Relaxed surfaces of Ta2IrAl3 (P63/mmc)

Miller indices refer to the conventional cell with roughly a = 5.2 Å, c = 8.2 Å. A slab's termination, or an adsorbate's site, needn't be the most stable one. Unless it was free, the lattice is the bulk crystal's, which may come from another functional.

A (10-10) slab (18 Al, 6 Ir and 12 Ta atoms), relaxed in PBEsol:
36
Lattice="5.1148 0 0 0 8.0073 0 0 0 26.768" pbc="T T F"
Al 2.557 6.005 7.332
Ta 0 4.574 7.843
Ta 0 7.437 7.843
Al 1.216 2.002 8.088
Al 3.899 2.002 8.088
Ir 2.557 0.022 8.816
Ir 2.557 3.982 8.816
Al 1.289 6.005 9.773
Al 3.825 6.005 9.773
Al 2.557 2.002 10.394
Ta 0 0.518 10.464
Ta 0 3.485 10.464
Ta 2.557 4.569 11.89
Al 0 6.005 11.91
Ta 2.557 7.442 11.89
Al 1.31 2.002 12.61
Al 3.805 2.002 12.61
Ir 0 0 13.384
Ir 0 4.004 13.384
Al 1.31 6.005 14.157
Al 3.805 6.005 14.157
Ta 2.557 0.565 14.878
Al 0 2.002 14.858
Ta 2.557 3.439 14.878
Ta 0 4.522 16.304
Ta 0 7.489 16.304
Al 2.557 6.005 16.374
Al 1.289 2.002 16.995
Al 3.825 2.002 16.995
Ir 2.557 4.025 17.952
Ir 2.557 7.986 17.952
Al 1.216 6.005 18.68
Al 3.899 6.005 18.68
Ta 0 0.57 18.925
Ta 0 3.433 18.925
Al 2.557 2.002 19.436

A (11-20) slab (24 Al, 8 Ir and 16 Ta atoms), relaxed in PBEsol:
48
Lattice="8.0073 0 0 0 8.8591 0 0 0 25.178" pbc="T T F"
Al 6.005 0.975 7.516
Al 2.002 7.884 7.516
Al 2.002 1.531 8.606
Al 6.005 7.328 8.606
Ir 0 0 8.672
Ir 4.004 0 8.672
Ta 4.589 2.739 9.043
Ta 7.422 2.739 9.043
Ta 0.585 6.12 9.043
Ta 3.419 6.12 9.043
Al 2.002 3.789 9.718
Al 6.005 5.07 9.718
Al 6.005 0.629 10.136
Al 2.002 8.231 10.136
Ir 0 4.43 11.217
Ir 4.004 4.43 11.217
Ta 0.537 1.468 11.324
Ta 3.467 1.468 11.324
Ta 4.54 7.391 11.324
Ta 7.471 7.391 11.324
Al 6.005 2.9 11.386
Al 2.002 5.959 11.386
Al 2.002 3.662 12.497
Al 6.005 5.197 12.497
Al 6.005 0.767 12.681
Al 2.002 8.092 12.681
Al 2.002 1.529 13.792
Al 6.005 7.33 13.792
Ta 4.54 2.961 13.854
Ta 7.471 2.961 13.854
Ta 0.537 5.898 13.854
Ta 3.467 5.898 13.854
Ir 0 0 13.961
Ir 4.004 0 13.961
Al 2.002 3.801 15.042
Al 6.005 5.058 15.042
Al 6.005 0.641 15.46
Al 2.002 8.218 15.46
Ta 0.585 1.691 16.135
Ta 3.419 1.691 16.135
Ta 4.589 7.168 16.135
Ta 7.422 7.168 16.135
Ir 0 4.43 16.506
Ir 4.004 4.43 16.506
Al 6.005 2.899 16.572
Al 2.002 5.961 16.572
Al 2.002 3.454 17.662
Al 6.005 5.405 17.662

A (21-30) slab (42 Al, 14 Ir and 28 Ta atoms), relaxed in PBEsol:
84
Lattice="8.0073 0 0 0 13.5324 0 0 0 27.7884" pbc="T T F"
Al 6.005 10.486 7.478
Al 2.002 8.508 7.805
Al 2.002 11.194 8.359
Ta 4.566 12.505 8.682
Ta 7.445 12.505 8.682
Ir 0 9.693 8.771
Ir 4.004 9.693 8.771
Al 6.005 1.48 9.001
Al 6.005 8.161 8.981
Al 2.002 13.471 9.332
Ta 0.578 7.063 9.638
Ta 3.425 7.063 9.638
Al 6.005 10.567 10.077
Al 2.002 2.498 10.25
Ta 4.598 3.675 10.303
Ta 7.413 3.675 10.303
Al 2.002 9.342 10.293
Ir 0.023 1.001 10.456
Ir 3.98 1.001 10.456
Al 6.005 6.138 10.517
Al 2.002 4.923 10.744
Al 6.005 13.03 10.933
Ta 0.519 11.596 11.142
Ta 3.485 11.596 11.142
Ta 4.538 8.7 11.652
Ta 7.473 8.7 11.652
Al 6.005 1.885 11.789
Al 2.002 0.496 11.961
Al 2.002 7.32 11.979
Ir 4.009 5.786 12.113
Ir 8.002 5.786 12.113
Al 6.005 11.112 12.499
Al 6.005 4.324 12.58
Ta 0.529 2.886 12.817
Ta 3.475 2.886 12.817
Al 2.002 9.672 12.765
Ta 4.572 0.02 13.346
Ta 7.439 0.02 13.346
Al 6.005 6.799 13.264
Al 2.002 5.27 13.511
Al 2.002 12.132 13.612
Ir 0 10.633 13.894
Ir 4.004 10.633 13.894
Al 6.005 9.134 14.176
Al 6.005 2.463 14.277
Ta 0.568 7.713 14.442
Ta 3.436 7.713 14.442
Al 2.002 0.934 14.525
Ta 4.533 4.847 14.971
Ta 7.478 4.847 14.971
Al 6.005 11.594 15.023
Al 2.002 3.409 15.209
Al 2.002 10.153 15.289
Ir 0.006 1.946 15.676
Ir 3.998 1.946 15.676
Al 6.005 0.412 15.81
Al 6.005 7.236 15.827
Al 2.002 5.847 15.999
Ta 0.535 12.565 16.137
Ta 3.469 12.565 16.137
Ta 4.523 9.669 16.647
Ta 7.488 9.669 16.647
Al 2.002 8.235 16.856
Al 6.005 2.809 17.044
Al 2.002 1.595 17.271
Ir 4.027 6.732 17.332
Ir 7.984 6.732 17.332
Ta 0.594 4.057 17.485
Ta 3.41 4.057 17.485
Al 6.005 5.235 17.539
Al 6.005 11.924 17.496
Al 2.002 10.698 17.711
Ta 4.582 0.67 18.15
Ta 7.429 0.67 18.15
Al 6.005 7.794 18.456
Al 2.002 6.253 18.787
Al 2.002 13.104 18.808
Ir 0 11.572 19.017
Ir 4.003 11.572 19.017
Ta 0.562 8.76 19.106
Ta 3.441 8.76 19.106
Al 6.005 10.072 19.429
Al 6.005 12.758 19.984
Al 2.002 10.779 20.31

A (20-21) slab (30 Al, 10 Ir and 20 Ta atoms), relaxed in PBEsol with the first 20 atoms held:
60
Lattice="5.1148 0 0 2.5574 16.6159 0 0 0 25.0644" pbc="T T F"
Ir 5.115 15.435 10.652
Al 2.557 5.008 10.803
Al 3.812 13.305 10.843
Al 6.418 13.305 10.843
Ta 2.557 10.63 10.855
Ta 5.115 6.377 11.211
Ir 2.557 2.678 11.719
Ta 2.557 15.594 12.228
Al 2.557 0.347 12.636
Al 3.86 8.667 12.595
Al 6.369 8.667 12.595
Ta 5.115 11.342 12.584
Ir 2.557 6.537 12.787
Al 2.557 12.726 12.938
Ta 5.115 1.731 12.989
Al 1.255 4.407 12.978
Al 3.86 4.407 12.978
Ta 5.115 14.095 13.345
Ir 2.557 10.395 13.854
Ta 5.115 6.696 14.363
Al 5.115 1.073 7.959
Ir 5.115 3.518 8.101
Al 3.799 9.75 8.234
Al 6.431 9.75 8.234
Ta 5.115 16.609 8.288
Al 5.115 13.913 8.391
Al 1.295 5.598 8.496
Al 3.819 5.598 8.496
Ta 2.557 12.307 8.601
Ta 2.557 2.802 8.779
Ir 5.115 7.659 8.865
Ta 2.557 15.237 9.162
Ir 5.115 11.621 9.412
Ta 2.557 7.812 10.033
Al 1.225 0.952 10.456
Al 3.889 0.952 10.456
Ta 5.115 3.594 10.536
Al 5.115 9.429 10.53
Ta 2.557 2.428 14.675
Al 2.557 8.047 14.805
Al 3.839 16.382 14.755
Al 6.39 16.382 14.755
Ir 2.557 14.255 14.917
Al 5.115 3.641 15.051
Al 3.897 12.119 15.091
Al 6.333 12.119 15.091
Ta 5.115 9.489 15.154
Ta 2.557 5.24 15.525
Ir 5.115 1.444 16.194
Ta 5.115 14.394 16.411
Ta 2.557 10.198 16.594
Ir 5.115 5.506 16.673
Ta 2.557 0.748 16.98
Al 1.282 7.631 17.022
Al 3.833 7.631 17.022
Al 2.557 15.72 17.192
Al 1.311 3.36 17.317
Al 3.804 3.36 17.317
Ta 2.557 12.993 17.291
Al 5.115 11.562 17.358
